Relaxed structures: amorphous SiO2/HfO2 with an oxide layer of 75% Al and 25% Mg

Each slab has the added oxide between SiO2 below and HfO2 above. Learned potentials melted, quenched and relaxed it. DFT then relaxed only its middle, for up to 12 steps.

A slab (Al6Hf24Mg2O107Si24), relaxed in r2SCAN:
163
Lattice="10.5 0 0 0 10.5 0 0 0 29" pbc="T T F"
O 5.676 0.878 5.443
O 5.989 3.707 5.575
O 4.788 8.552 5.659
O 7.83 5.786 5.85
O 5.156 6.067 6.205
Si 5.959 2.256 6.325
O -0.001 6.681 6.298
O 2.629 6.923 6.337
Si 5.198 10.013 6.262
Si 6.423 5.077 6.351
Si 4.192 7.309 6.565
O 2.158 2.069 6.719
O 1.403 4.589 6.714
Si 8.938 6.659 6.705
O 8.448 8.192 6.698
O 8.978 0.225 6.933
O 7.445 2.252 6.948
O 3.774 10.405 6.931
Si 1.363 6.176 7.038
O 10.113 2.678 7.241
O 6.44 9.789 7.283
O 4.737 2.256 7.425
Si 1.163 3.161 7.401
Si 3.377 1.341 7.515
Si 8.837 1.728 7.545
Si 8.029 9.513 7.491
O 6.666 4.734 7.945
O 8.926 6.031 8.216
O 4.245 7.67 8.162
O 1.363 6.406 8.665
O 6.693 7.176 8.786
Si 7.486 5.762 8.899
O 2.813 1.052 9.012
O 1.645 3.34 8.957
O 8.263 9.516 9.101
O 8.643 1.626 9.153
Si 5.213 7.354 9.403
Si 2.431 2.317 9.956
Si 8.224 0.277 10.091
Si 0.997 6.783 10.194
O 5.255 8.693 10.312
O 7.783 5.286 10.437
O 4.779 6.144 10.369
O 3.658 3.244 10.467
O 6.717 0.449 10.631
O 0.453 8.27 10.582
O 10.368 5.718 10.679
O 2.307 6.504 11.074
O 9.27 10.27 11.249
O 1.812 1.574 11.257
Si 5.582 9.944 11.335
O 4.169 0.272 11.409
Si 8.954 6.015 11.366
Si 3.765 6.303 11.624
O 8.692 7.577 11.604
Si 9.846 8.8 11.706
O 5.912 3.248 11.877
Si 4.37 3.316 11.925
Mg 7.687 3.474 12.069
Si 2.973 0.939 12.279
O 4.006 4.876 12.487
O 8.807 5.022 12.677
O 6.111 9.469 12.736
O 3.608 2.308 12.933
O 4.139 7.231 12.889
O 10.316 8.826 13.237
O 2.324 10.447 13.321
O 8.154 2.165 13.355
O 0.409 6.233 13.662
Si 9.813 5.161 14.043
Al 4.478 5.84 13.989
Mg 5.388 8.511 14.153
Al 9.48 2.157 14.489
O 10.209 3.714 14.556
Al 6.93 2.167 14.738
O 5.851 6.591 14.731
Al 1.7 0.135 14.919
O 0.082 0.882 14.928
O 5.503 1.293 15.034
O 6.785 3.918 14.952
Hf 10.429 7.782 14.978
O 3.324 5.311 15.082
O 8.936 6.033 15.155
O 8.301 1.485 15.741
O 2.936 0.936 15.818
O 8.807 8.875 15.755
O 1.135 9.218 15.818
O 4.745 9.38 15.817
Hf 7.125 5.575 15.914
Al 9.344 0.047 15.981
Si 4.494 0.528 16.013
O 1.356 6.772 16.184
Si 2.725 5.985 16.384
O 3.754 6.907 17.259
O 6.75 7.105 17.42
O 2.62 4.764 17.504
O 4.779 0.85 17.603
O 9.91 10.171 17.627
O 7.2 4.489 17.651
O 10.009 4.77 17.847
O 10.025 7.55 17.793
O 6.691 9.75 17.829
O 9.968 2.379 17.924
Hf 4.945 8.64 17.872
Hf 1.23 8.704 17.945
O 3.079 9.448 18.027
Hf 1.138 3.521 18.127
Hf 8.285 8.552 18.063
Al 8.576 3.504 18.372
O 1.659 1.818 19.015
O 8.003 1.947 19.156
Hf 6.634 5.81 19.245
O 1.572 7.079 19.185
Hf 3.342 0.696 19.258
Hf 6.369 0.79 19.268
Hf 9.975 0.806 19.288
Hf 3.366 5.948 19.261
Hf 10.128 6.126 19.3
O 4.986 7.173 19.378
O 8.267 7.108 19.518
O 1.067 9.848 19.641
O 4.89 4.68 19.68
O 4.912 9.749 19.739
O 8.461 9.865 19.719
O 4.814 1.877 19.797
O 1.306 4.563 19.767
O 8.419 4.579 19.808
O 3.108 0.486 21.382
O 6.608 0.49 21.383
O 10.101 0.491 21.383
O 3.109 5.736 21.381
O 6.607 5.739 21.381
O 10.1 5.74 21.382
O 3.113 3.21 21.573
O 6.613 3.213 21.579
O 10.112 3.215 21.579
O 3.114 8.461 21.574
O 6.614 8.464 21.579
O 10.111 8.465 21.579
Hf 1.363 4.327 21.865
Hf 4.862 4.328 21.866
Hf 8.361 4.33 21.868
Hf 1.363 9.577 21.866
Hf 4.864 9.578 21.867
Hf 8.361 9.581 21.87
Hf 3.113 1.741 22.965
Hf 6.612 1.742 22.968
Hf 10.111 1.744 22.968
Hf 3.113 6.99 22.964
Hf 6.613 6.991 22.967
Hf 10.111 6.994 22.967
O 1.359 0.448 23.335
O 4.863 0.448 23.338
O 8.358 0.451 23.343
O 1.359 5.698 23.333
O 4.862 5.697 23.337
O 8.357 5.7 23.34
O 1.365 2.889 23.392
O 4.861 2.889 23.392
O 8.364 2.893 23.394
O 1.365 8.139 23.391
O 4.862 8.139 23.393
O 8.364 8.142 23.395

A slab (Al6Hf24Mg2O107Si24), relaxed in r2SCAN:
163
Lattice="10.5 0 0 0 10.5 0 0 0 28" pbc="T T F"
O 1.223 1.496 5.199
O 0.797 4.043 5.191
O 8.543 4.627 5.167
O 10.306 6.548 5.189
O 5.775 4.204 5.428
O 3.434 2.932 5.483
O 0.224 9.252 5.527
Si 10.056 5 5.672
Si 1.808 2.898 5.807
Si 1.114 0.074 5.98
Si 7.151 4.893 5.991
O 6.842 6.506 6.023
O 2.092 7.518 6.02
O 2.669 10.062 6.033
Si 0.482 7.724 6.071
O 4.549 8.046 6.329
Si 4.738 3.371 6.385
Si 3.081 8.616 6.667
Si 5.918 7.465 6.96
O 5.706 2.26 7.156
O 0.391 0.531 7.348
O 10.038 4.964 7.303
O 1.788 3.089 7.445
O 7.397 4.171 7.438
O 6.677 8.809 7.442
O 8.363 1.619 7.533
O 4.088 4.281 7.582
O 0.072 7.45 7.647
Si 7.131 2.637 7.923
Si 9.507 0.617 8.155
O 2.691 8.867 8.233
Si 2.647 4.184 8.317
O 1.87 5.605 8.307
Si 0.286 5.98 8.328
O 5.611 6.534 8.253
O 8.942 9.605 8.26
Si 7.537 9.067 8.788
O 7.201 2.799 9.548
O 1.85 0.587 9.587
O 7.547 7.652 9.601
Si 2.797 9.783 9.561
O 9.813 0.908 9.709
O 2.928 3.759 9.832
O 10.181 5.68 9.772
Si 6.123 6.887 9.77
O 6.845 10.119 9.822
O 4.283 10.337 9.766
O 0.391 3.056 10.105
Si 0.68 1.452 10.349
O 5.005 7.86 10.434
Si 5.555 0.033 10.727
Si 10.452 4.449 10.809
O 2.534 8.679 10.755
O 6.341 5.75 10.898
O 5.594 1.595 11.065
Si 7.004 2.387 11.118
O 3.36 6.05 11.069
Si 2.763 4.549 11.226
Si 3.63 7.602 11.268
O 1.244 4.851 11.694
O 9.229 4.467 11.823
O 1.068 1.224 11.889
O 8.12 1.662 11.973
O 6.637 3.622 12.215
O 5.487 9.828 12.218
O 3.469 3.667 12.323
Si 6.379 5.189 12.398
O 3.86 7.92 12.874
O 0.694 9.374 12.998
Si 1.525 0.246 13.104
O 3.14 10.442 13.234
Si 4.396 9.435 13.345
Al 9.302 5.218 13.363
O 7.575 5.847 13.423
O 5.172 5.467 13.462
Mg 7.964 2.523 13.685
Al 3.717 4.398 13.828
O 10.368 6.517 13.858
Al 10.433 8.322 14.096
O 1.174 1.098 14.416
O 2.666 5.698 14.409
O 9.247 3.974 14.556
Mg 4.159 6.996 14.84
O 4.967 9.028 14.83
O 9.007 8.887 14.872
O 3.946 3.297 15.11
O 6.74 3.672 15.134
Al 6.938 5.444 15.08
Al 1.166 6.21 15.083
O 8.68 1.589 15.355
O 1.196 7.992 15.369
Al 10.404 1.334 15.475
O 5.57 5.963 16.062
Hf 8.476 3.381 16.426
O 7.986 5.412 16.546
O 0.23 2.655 16.644
Hf 5.057 3.881 16.569
O 0.643 5.394 16.58
O 0.063 0.005 16.715
O 3.514 7.773 16.683
Hf 8.639 9.287 16.7
O 6.854 10.449 16.801
O 3.349 10.221 16.926
O 3.358 5.088 17.005
Hf 5.225 9.112 17
O 7.172 7.976 17.091
Hf 1.714 8.901 17.117
Hf 1.905 3.743 17.345
O 6.575 2.803 17.462
O 3.757 2.665 17.6
O 10.014 8.039 17.574
Hf 6.91 6.292 18.191
O 8.809 2.372 18.297
Hf 7.077 1.14 18.399
Hf 10.445 1.216 18.422
Hf 0.031 6.311 18.358
Hf 3.616 6.506 18.353
Hf 3.297 0.991 18.459
O 1.804 7.493 18.54
O 5.231 7.719 18.541
O 1.63 2.271 18.739
O 5.322 5.102 18.747
O 5.201 0.068 18.784
O 8.73 10.356 18.783
O 1.609 4.955 18.915
O 8.731 5.469 18.898
O 1.61 10.239 18.853
O 3.462 1.023 20.509
O 6.967 1.023 20.509
O 10.456 1.027 20.514
O 3.472 6.278 20.514
O 6.966 6.276 20.518
O 10.466 6.279 20.523
O 3.466 3.75 20.7
O 6.965 3.748 20.709
O 10.463 3.753 20.712
O 3.462 8.998 20.708
O 6.966 8.995 20.71
O 10.461 8.998 20.715
Hf 1.716 4.869 20.998
Hf 5.216 4.867 20.997
Hf 8.713 4.868 21.004
Hf 1.712 10.115 20.997
Hf 5.214 10.112 20.991
Hf 8.712 10.116 20.998
Hf 3.464 2.28 22.09
Hf 6.963 2.276 22.095
Hf 10.462 2.28 22.098
Hf 3.465 7.529 22.101
Hf 6.964 7.528 22.104
Hf 10.463 7.531 22.108
O 1.712 0.988 22.465
O 5.215 0.984 22.46
O 8.71 0.985 22.471
O 1.717 3.428 22.52
O 5.211 3.426 22.521
O 8.711 3.427 22.528
O 1.722 6.237 22.473
O 5.215 6.234 22.474
O 8.713 6.236 22.48
O 1.713 8.68 22.528
O 5.213 8.678 22.524
O 8.711 8.679 22.532

A slab (Al6Hf24Mg2O107Si24), relaxed in r2SCAN:
163
Lattice="10.5 0 0 0 10.5 0 0 0 28" pbc="T T F"
O 5.078 5.465 5.108
O 4.267 8.167 5.054
O 4.216 2.88 5.183
O 3.462 0.288 5.297
O 9.48 2.924 5.494
O 6.843 3.628 5.547
O 1.594 2.156 5.577
Si 5.203 6.975 5.733
O 1.657 8.867 5.693
Si 5.261 3.991 5.808
O 6.788 7.422 5.836
Si 3.259 9.254 5.805
O 10.28 0.239 5.93
Si 3.172 1.799 5.854
O 8.656 5.58 6.017
Si 0.085 1.847 6.126
Si 8.335 3.964 6.121
O 9.494 8.159 6.066
Si 0.212 9.227 6.417
Si 8.275 7.118 6.497
O 4.516 6.729 7.173
O 4.916 3.97 7.42
O 3.715 9.208 7.375
O 3.427 1.845 7.465
O 0.013 2.103 7.727
O 8.313 3.641 7.702
O 0.502 9.185 8.035
O 8.092 7.309 8.118
Si 3.869 7.798 8.173
Si 4.4 2.756 8.393
Si 9.313 2.744 8.595
O 2.362 7.375 8.601
O 5.733 1.923 8.788
Si 1.002 8.14 9.17
O 8.362 1.629 9.285
O 4.957 7.962 9.377
O 6.466 10.187 9.383
O 10.174 3.702 9.612
Si 8.492 7.216 9.673
O 10.142 7.351 9.694
Si 6.828 1.234 9.751
O 3.67 3.107 9.814
Si 6.019 8.898 10.211
O 8.005 5.841 10.386
O 7.498 8.236 10.476
O 1.573 8.902 10.479
O 2.133 4.899 10.591
Si 0.799 3.987 10.754
O 5.691 4.598 11.011
O 3.502 0.723 11.083
O 1.436 2.486 11.136
Al 3.872 4.619 11.091
Si 3.026 2.236 11.16
O 6.578 1.558 11.266
Si 6.917 5.538 11.556
O 5.152 9.209 11.57
O 10.447 4.734 11.925
Si 1.419 8.701 12.06
Si 4.073 10.208 12.234
O 3.809 3.153 12.271
O 3.842 5.855 12.33
Mg 6.196 2.971 12.392
O 7.736 4.492 12.537
O 1.464 7.154 12.546
O 10.474 9.218 12.509
O 6.335 6.643 12.556
O 2.651 9.506 12.791
O 9.347 2.686 12.949
Si 9.33 4.301 12.991
Si 2.547 6.198 13.223
O 4.674 0.451 13.491
O 8.76 0.263 13.63
Al 5.166 6.335 13.823
Si 9.556 9.399 13.818
Si 8.615 1.788 14.062
O 6.989 2.031 14.091
O 8.445 8.309 14.135
O 1.991 5.015 14.183
O 3.495 7.136 14.222
O 2.22 1.832 14.367
O 9.624 5.029 14.397
Al 5.749 0.936 14.742
O 4.783 4.817 14.738
Hf 3.149 3.464 15.006
O 0.158 9.591 15.074
O 6.037 6.972 15.327
Hf 1.956 0.256 15.377
O 9.377 2.155 15.404
Al 7.21 8.311 15.365
O 4.767 2.15 15.616
O 6.181 9.855 15.6
Al 2.739 7.643 15.685
O 3.261 9.283 15.751
Hf 0.196 5.235 16.059
O 1.117 7.15 16.101
O 1.288 3.595 16.396
O 8.43 8.048 16.735
Hf 5.18 5.505 16.766
O 0.746 0.615 16.986
O 3.226 0.796 17.023
O 3.636 4.019 16.979
O 8.75 0.412 17.103
O 3.674 7.074 17.056
Hf 10.004 9.337 17.148
O 9.332 4.263 17.156
Hf 9.913 2.338 17.282
Hf 4.762 9.785 17.299
Al 4.83 2.539 17.439
O 6.081 3.825 17.557
O 5.733 1.032 17.856
O 6.272 6.361 18.102
O 1.107 5.678 18.214
O 1.102 9.044 18.384
O 6.358 9.165 18.383
Hf 7.496 0.418 18.628
Hf 2.087 0.604 18.636
Hf 2.243 4.014 18.557
Mg 7.775 4.252 18.588
Hf 2.264 7.251 18.576
Hf 7.705 7.496 18.628
O 0.985 2.369 18.78
O 8.577 2.255 18.917
O 3.589 9.395 18.944
O 3.632 2.343 18.981
O 8.919 9.3 19.05
O 3.494 5.683 19.141
O 8.791 5.928 19.125
O 2.384 0.555 20.697
O 7.634 0.552 20.697
O 2.384 4.053 20.699
O 7.632 4.054 20.699
O 2.384 7.554 20.696
O 7.634 7.55 20.696
O 4.912 0.555 20.898
O 10.164 0.551 20.897
O 10.162 4.049 20.898
O 4.912 4.057 20.897
O 4.913 7.555 20.895
O 10.163 7.552 20.894
Hf 3.802 2.305 21.181
Hf 9.051 2.3 21.183
Hf 3.801 5.806 21.182
Hf 9.052 5.801 21.181
Hf 3.801 9.303 21.182
Hf 9.052 9.303 21.181
Hf 1.14 0.55 22.285
Hf 6.387 0.553 22.284
Hf 1.138 4.049 22.284
Hf 6.387 4.054 22.285
Hf 1.137 7.55 22.283
Hf 6.389 7.553 22.283
O 2.435 2.302 22.655
O 5.242 2.306 22.71
O 7.682 2.302 22.653
O 10.494 2.299 22.709
O 2.436 5.804 22.655
O 5.244 5.807 22.709
O 7.686 5.805 22.656
O 10.495 5.801 22.706
O 2.435 9.302 22.655
O 5.244 9.303 22.709
O 7.684 9.305 22.653
O 10.494 9.3 22.708

A slab (Al6Hf24Mg2O107Si24), relaxed in r2SCAN:
163
Lattice="10.5 0 0 0 10.5 0 0 0 28" pbc="T T F"
O 6.141 0.869 5.013
O 4.824 8.987 5.133
O 6.362 3.542 5.239
O 5.346 5.989 5.191
O 8.602 1.873 5.299
O 3.577 0.885 5.633
Si 7.016 2.098 5.639
Si 4.957 0.007 5.741
O 0.947 1.643 5.773
O 10.083 3.88 5.762
O 9.335 6.486 5.823
Si 5.143 7.518 5.8
O 1.465 5.712 5.867
Si 9.977 2.309 6.108
Si 5.979 4.816 6.169
Si 10.425 5.354 6.319
O 6.708 7.78 6.281
O 1.809 9.721 6.425
Si 2.174 0.802 6.453
Si 7.979 6.825 6.699
O 3.753 7.246 6.664
O 7.331 5.355 6.888
Si 2.366 6.455 7.018
O 6.782 2.084 7.252
O 5.356 10.391 7.338
O 5.014 4.557 7.449
O 1.222 7.476 7.563
O 9.706 1.882 7.655
Si 1.21 9.049 7.773
O 10.347 5.186 7.934
O 2.41 1.189 8.05
O 8.545 7.534 8.019
O 10.334 9.829 8.048
Si 6.513 0.741 8.109
O 2.702 5.34 8.145
O 7.905 10.429 8.128
Si 9.359 0.531 8.489
Si 4.13 4.897 8.766
O 2.133 9.418 9.109
O 4.754 6.229 9.409
Si 2.507 0.449 9.505
Si 10.2 4.91 9.475
O 6.219 1.106 9.667
O 10.452 3.354 9.73
Si 8.386 7.041 9.663
O 4.037 3.682 9.794
O 8.664 5.414 9.771
O 9.459 0.937 10.047
O 3.883 0.505 10.376
O 0.736 5.739 10.374
O 6.904 7.23 10.388
O 1.496 1.271 10.473
Si 0.063 2.009 10.57
O 9.566 7.717 10.57
Si 5.432 6.634 10.821
Si 5.291 0.991 10.974
Si 4.378 3.92 11.358
Si 0.133 6.779 11.518
O 5.427 5.136 11.6
O 5.218 2.529 11.711
O 4.465 7.56 11.677
O 10.268 2.435 12.09
O 1.417 7.539 12.114
O 3.009 3.939 12.178
O 5.93 0.333 12.316
O 9.78 5.91 12.553
Al 3.036 7.91 12.644
Mg 9.304 4.142 12.909
O 3.033 9.645 12.9
O 7.932 2.655 13.437
O 8.466 10.214 13.403
Al 6.773 9.926 13.65
Hf 9.551 1.244 13.711
Hf 5.99 2.279 13.738
Hf 2.045 3.083 13.676
O 1.224 1.011 13.821
O 3.594 1.649 13.927
Si 2.685 0.249 13.97
O 6.157 8.448 14.188
O 0.116 3.536 14.301
O 3.338 7.172 14.351
O 5.42 3.959 14.483
O 2.737 4.33 14.948
O 6.293 0.718 14.992
Hf 4.305 5.44 15.231
O 2.818 10.028 15.44
O 9.559 1.464 15.642
O 6.6 6.101 15.778
Al 6.247 7.892 15.783
Al 3.133 8.289 15.759
Al 10.073 3.136 15.893
O 8.662 4.119 16.385
O 4.633 7.684 16.574
Si 7.553 5.264 16.78
O 7.144 9.047 16.774
O 0.886 2.784 17.015
O 1.987 7.74 17.025
Hf 6.193 0.609 17.105
O 4.594 2.097 17.167
O 3.999 5.161 17.174
O 4.485 10.037 17.294
O 8.562 6.456 17.404
O 1.084 10.46 17.418
Hf 2.887 0.725 17.562
Mg 9.81 0.78 17.552
O 7.904 1.486 17.57
O 0.83 5.503 17.665
O 6.692 4.489 17.934
Al 2.574 6.063 17.965
Si 9.882 5.96 18.255
Hf 4.463 3.516 18.619
Hf 1.103 8.856 18.645
O 9.59 9.581 18.576
Hf 7.822 8.679 18.694
Hf 7.996 3.057 18.781
Hf 0.986 3.568 18.814
Hf 4.613 8.613 18.758
O 9.538 4.584 19.024
O 6.345 9.99 18.965
O 2.775 2.146 19.07
O 2.715 4.617 19.1
O 2.849 9.861 19.082
O 9.872 2.094 19.209
O 10.076 7.237 19.205
O 2.935 7.288 19.224
O 6.239 7.378 19.188
O 6.154 2.357 19.284
O 1.042 3.271 20.873
O 4.535 3.274 20.871
O 8.043 3.271 20.87
O 1.04 8.52 20.868
O 4.535 8.523 20.868
O 8.043 8.521 20.865
O 1.044 0.744 21.063
O 4.543 0.748 21.062
O 8.044 0.746 21.064
O 1.046 5.993 21.064
O 4.543 5.997 21.063
O 8.045 5.995 21.058
Hf 6.295 7.112 21.349
Hf 2.793 1.865 21.356
Hf 6.295 1.863 21.354
Hf 9.795 1.862 21.355
Hf 2.793 7.114 21.354
Hf 9.796 7.112 21.351
Hf 1.044 4.527 22.457
Hf 4.543 4.53 22.454
Hf 8.046 4.529 22.451
Hf 1.044 9.776 22.453
Hf 4.543 9.779 22.452
Hf 8.044 9.775 22.451
O 2.793 3.238 22.828
O 6.293 3.238 22.822
O 9.794 3.235 22.826
O 2.791 8.487 22.824
O 6.294 8.486 22.817
O 9.793 8.484 22.82
O 2.795 0.429 22.882
O 6.294 0.427 22.881
O 9.795 0.425 22.882
O 2.796 5.68 22.884
O 6.297 5.678 22.878
O 9.793 5.678 22.88

A slab (Al6Hf24Mg2O107Si24), relaxed in r2SCAN:
163
Lattice="10.5 0 0 0 10.5 0 0 0 28" pbc="T T F"
O 1.266 4.502 5.098
O 0.423 7.21 5.207
O 9.204 5.132 5.275
O 2.024 1.841 5.424
O 6.231 4.824 5.463
O 7.524 7.031 5.532
O 1.295 9.807 5.492
O 9.134 9.117 5.647
O 6.347 9.361 5.613
Si 0.225 5.643 5.663
O 3.734 3.728 5.808
Si 2.143 3.384 5.928
Si 7.704 5.474 5.87
Si 0.193 8.676 5.932
O 3.873 10.435 6.016
Si 7.675 8.526 6.094
Si 2.305 0.413 6.157
Si 4.957 4.532 6.492
Si 5.14 9.681 6.689
O 4.251 5.845 7.13
O 0.579 5.734 7.257
O 7.866 5.01 7.419
O 4.654 8.32 7.428
O 1.551 3.405 7.469
O 0.396 8.59 7.524
O 2.048 0.667 7.741
O 5.615 3.677 7.709
O 7.579 8.41 7.719
O 5.914 10.472 7.89
O 7.849 2.363 8.158
Si 7.139 3.821 8.238
Si 4.088 7.032 8.218
Si 1.022 4.642 8.381
O 2.556 7.418 8.568
Si 7.001 9.549 8.714
Si 1.189 8.236 8.872
O 8.231 0.018 9.161
Si 2.188 0.565 9.329
O 10.319 4.241 9.369
O 2.259 4.997 9.379
O 4.925 6.606 9.509
Si 7.975 1.543 9.571
O 1.713 9.554 9.667
O 3.773 0.751 9.814
O 6.942 4.286 9.756
O 0.316 7.519 10.049
O 1.306 1.615 10.123
O 6.449 8.865 10.052
O 9.094 2.254 10.442
O 6.704 1.623 10.595
Si 9.767 3.668 10.771
Si 2.371 4.908 10.993
Si 4.911 6.571 11.111
Si 7.227 4.738 11.253
Si 4.156 0.762 11.383
O 8.818 4.844 11.377
O 2.658 3.457 11.553
O 1.061 5.648 11.624
O 3.608 5.776 11.593
O 6.361 6.036 11.61
Si 0.459 7.169 11.648
Si 6.096 8.96 11.638
Al 1.546 2.039 11.794
O 4.787 7.989 11.83
O 5.37 10.366 11.89
O 0.162 3.204 12.026
O 2.767 0.371 12.098
O 4.692 2.146 12.109
Si 6.338 2.078 12.125
O 6.724 3.655 12.336
O 0.115 10.343 12.299
O 9.661 7.298 12.527
O 1.755 7.951 12.457
O 7.262 8.668 12.621
Al 1.676 9.691 12.747
O 6.978 1.397 13.42
O 1.795 2.157 13.551
Mg 3.479 3.466 13.612
Al 8.486 7.991 13.647
Si 10.175 0.001 13.867
O 9.68 1.52 14.12
Hf 0.292 3.541 14.102
O 1.86 4.73 14.097
O 4.506 5.225 14.142
Hf 2.539 6.621 14.155
O 9.191 9.398 14.442
O 1.294 10.304 14.448
O 8.816 3.943 14.497
Hf 7.939 2.284 14.906
O 7.669 6.915 14.856
Hf 6.209 5.413 15.008
O 0.933 7.2 15.053
Al 2.161 1.376 15.181
O 3.8 2.089 15.168
O 3.739 7.632 15.278
O 6.277 3.46 15.656
O 0.914 2.643 15.782
Al 4.819 2.604 16.504
O 8.81 1.501 16.659
O 5.842 6.34 16.697
O 9.442 5.776 16.828
O 1.981 0.726 16.893
O 2.381 5.795 16.851
Hf 0.603 7.052 17
O 5.98 1.389 17.223
Hf 3.923 7.193 17.236
Hf 7.854 7.186 17.17
O 9.587 8.331 17.426
Hf 0.258 1.803 17.463
O 3.823 3.431 17.667
O 2.021 8.278 17.777
Al 7.552 1.909 17.868
O 4.341 9.053 17.875
O 7.112 8.84 18
O 8.128 3.409 18.316
O 0.636 3.438 18.427
Hf 2.536 4.632 18.504
Hf 2.464 10.073 18.49
Hf 9.404 4.817 18.613
Hf 5.776 10.232 18.573
Mg 9.008 9.614 18.767
O 0.521 0.433 18.942
O 0.662 5.997 18.946
O 7.906 6.215 18.913
O 3.886 6.088 18.973
O 4.04 0.723 19.088
O 7.675 0.663 19.058
O 2.362 4.762 20.669
O 5.866 4.754 20.672
O 9.362 4.757 20.669
O 2.357 10.008 20.669
O 5.863 10.005 20.674
O 9.354 10.008 20.672
O 2.362 2.032 20.871
O 5.863 2.029 20.878
O 9.36 2.033 20.873
O 2.36 7.285 20.855
O 5.859 7.278 20.863
O 9.357 7.282 20.859
Hf 0.609 6.167 21.147
Hf 0.609 0.918 21.159
Hf 4.11 0.918 21.165
Hf 7.611 0.915 21.166
Hf 4.108 6.165 21.153
Hf 7.609 6.163 21.153
Hf 2.358 8.748 22.248
Hf 2.362 3.504 22.255
Hf 5.864 3.5 22.259
Hf 9.364 3.503 22.257
Hf 5.86 8.746 22.253
Hf 9.358 8.747 22.251
O 0.611 4.793 22.62
O 4.109 4.792 22.625
O 7.614 4.791 22.627
O 0.605 10.037 22.623
O 4.105 10.036 22.627
O 7.608 10.035 22.633
O 0.613 2.352 22.686
O 4.112 2.352 22.692
O 7.614 2.35 22.694
O 0.61 7.597 22.675
O 4.107 7.596 22.679
O 7.609 7.594 22.68

A slab (Al6Hf24Mg2O107Si24), relaxed in r2SCAN:
163
Lattice="10.5 0 0 0 10.5 0 0 0 29" pbc="T T F"
O 4.432 2.27 5.474
O 1.666 3.479 5.591
O 6.175 0.134 5.76
O 9.395 3.806 5.819
O 7.003 2.709 5.892
O 8.606 9.774 6.143
Si 5.783 1.675 6.202
Si 3.135 2.977 6.207
O 7.207 5.324 6.434
O 6.801 7.912 6.416
Si 0.353 3.848 6.543
Si 7.929 3.869 6.545
O 0.163 8.031 6.466
Si 7.053 9.508 6.586
O 0.58 0.2 6.7
O 3.737 4.37 6.772
O 2.503 6.864 6.919
Si 10.016 9.482 6.883
O 2.725 1.775 7.213
O 0.433 5.36 7.159
Si 6.63 6.561 7.321
Si 0.928 6.899 7.372
Si 3.577 5.791 7.518
O 5.041 6.431 7.61
Si 1.262 1.297 7.703
O 0.365 2.667 7.689
O 5.627 1.62 7.836
O 8.175 3.65 8.132
O 6.676 9.743 8.159
O 9.646 9.429 8.451
O 7.392 6.573 8.766
Si 6.426 0.661 8.894
O 2.892 5.455 8.95
O 0.65 7.372 8.928
O 1.536 0.612 9.131
O 7.923 1.244 9.156
Si 8.267 2.815 9.534
Si 10.063 8.425 9.614
O 5.631 0.735 10.277
Si 7.884 6.67 10.267
O 9.65 3.228 10.37
O 8.669 8.065 10.368
Si 2.668 5.853 10.486
O 7.022 3.069 10.588
O 9.067 5.626 10.583
O 2.6 7.454 10.645
Si 1.7 0.727 10.816
O 0.405 9.019 10.811
O 1.227 5.119 10.917
Si 10.167 4.594 11.126
O 2.775 1.909 11.195
O 6.581 6.496 11.154
Si 6.219 1.84 11.329
O 4.026 5.521 11.324
Si 1.776 8.525 11.517
O 2.56 9.935 11.466
O 0.424 1.042 11.702
Si 5.369 6.016 12.1
O 5.022 2.445 12.177
O 7.136 0.999 12.343
Si 3.495 2.301 12.576
O 10.089 4.76 12.8
O 5.877 4.724 12.901
O 1.319 7.78 12.863
O 2.874 3.709 13.068
O 5.197 7.295 13.098
Al 0.448 6.393 13.413
Mg 0.078 1.27 13.523
O 3.383 1.402 13.977
O 9.459 7.125 14.02
O 8.889 2.143 14.118
Hf 7.285 1.025 14.248
O 0.686 2.999 14.412
Al 9.471 3.784 14.388
Si 1.957 3.982 14.359
Si 6.288 4.25 14.382
O 1.639 5.57 14.414
O 7.849 9.558 14.376
O 7.852 4.761 14.531
Al 9.448 8.877 14.615
O 6.19 2.673 14.679
Hf 5.578 8.326 14.696
O 0.116 10.221 14.805
O 5.36 10.387 14.806
Si 3.994 0.64 15.298
O 5.379 5.118 15.383
O 3.935 7.722 15.592
O 2.857 3.816 15.707
Hf 8.567 6.304 15.833
O 2.862 10.099 15.771
O 6.829 7.51 15.986
O 9.718 4.543 16.071
Hf 3.701 5.745 16.195
O 9.599 8.065 16.164
Al 1.197 10.403 16.196
O 4.306 1.416 16.745
O 1.214 1.475 17.148
O 8.684 1.738 17.199
O 2.033 6.526 17.242
Hf 2.919 2.774 17.523
O 1.134 9.156 17.461
O 4.886 6.792 17.609
Hf 10.092 3.086 17.707
O 8.338 6.64 17.824
Al 6.501 8.02 17.825
Hf 3.184 8.33 17.754
O 5.156 9.28 17.8
O 3.996 4.446 17.909
Hf 9.675 8.438 18.108
O 7.797 9.316 18.093
O 1.447 3.889 18.246
Hf 4.737 0.475 18.901
Hf 8.373 0.711 18.874
O 9.77 4.711 18.896
Hf 1.264 5.764 18.963
Mg 1.277 0.224 19.137
O 6.842 4.534 19.052
Hf 5.199 5.516 19.117
O 3.06 9.835 19.08
O 9.974 10.008 19.227
O 3.321 1.942 19.309
Al 8.258 5.537 19.251
O 6.501 1.384 19.351
O 9.959 2.037 19.435
O 10.344 7.146 19.448
O 2.992 7.019 19.454
O 6.513 7.171 19.467
O 1.342 0.66 21.075
O 4.843 0.663 21.075
O 8.35 0.659 21.075
O 1.341 5.909 21.076
O 4.84 5.912 21.074
O 8.35 5.911 21.075
O 1.341 3.188 21.271
O 4.838 3.191 21.268
O 8.339 3.188 21.273
O 1.338 8.438 21.274
O 4.838 8.439 21.271
O 8.335 8.437 21.273
Hf 3.089 2.076 21.558
Hf 6.588 2.078 21.559
Hf 10.09 2.075 21.558
Hf 3.087 7.327 21.56
Hf 6.586 7.326 21.561
Hf 10.087 7.325 21.561
Hf 1.341 4.661 22.66
Hf 4.839 4.662 22.658
Hf 8.342 4.661 22.66
Hf 1.339 9.912 22.66
Hf 4.839 9.912 22.66
Hf 8.339 9.911 22.66
O 3.088 0.707 23.031
O 6.591 0.706 23.029
O 10.091 0.705 23.033
O 3.089 5.957 23.033
O 6.59 5.955 23.03
O 10.091 5.956 23.035
O 3.091 3.516 23.084
O 6.587 3.517 23.084
O 10.091 3.515 23.082
O 3.089 8.767 23.085
O 6.585 8.765 23.088
O 10.086 8.765 23.085
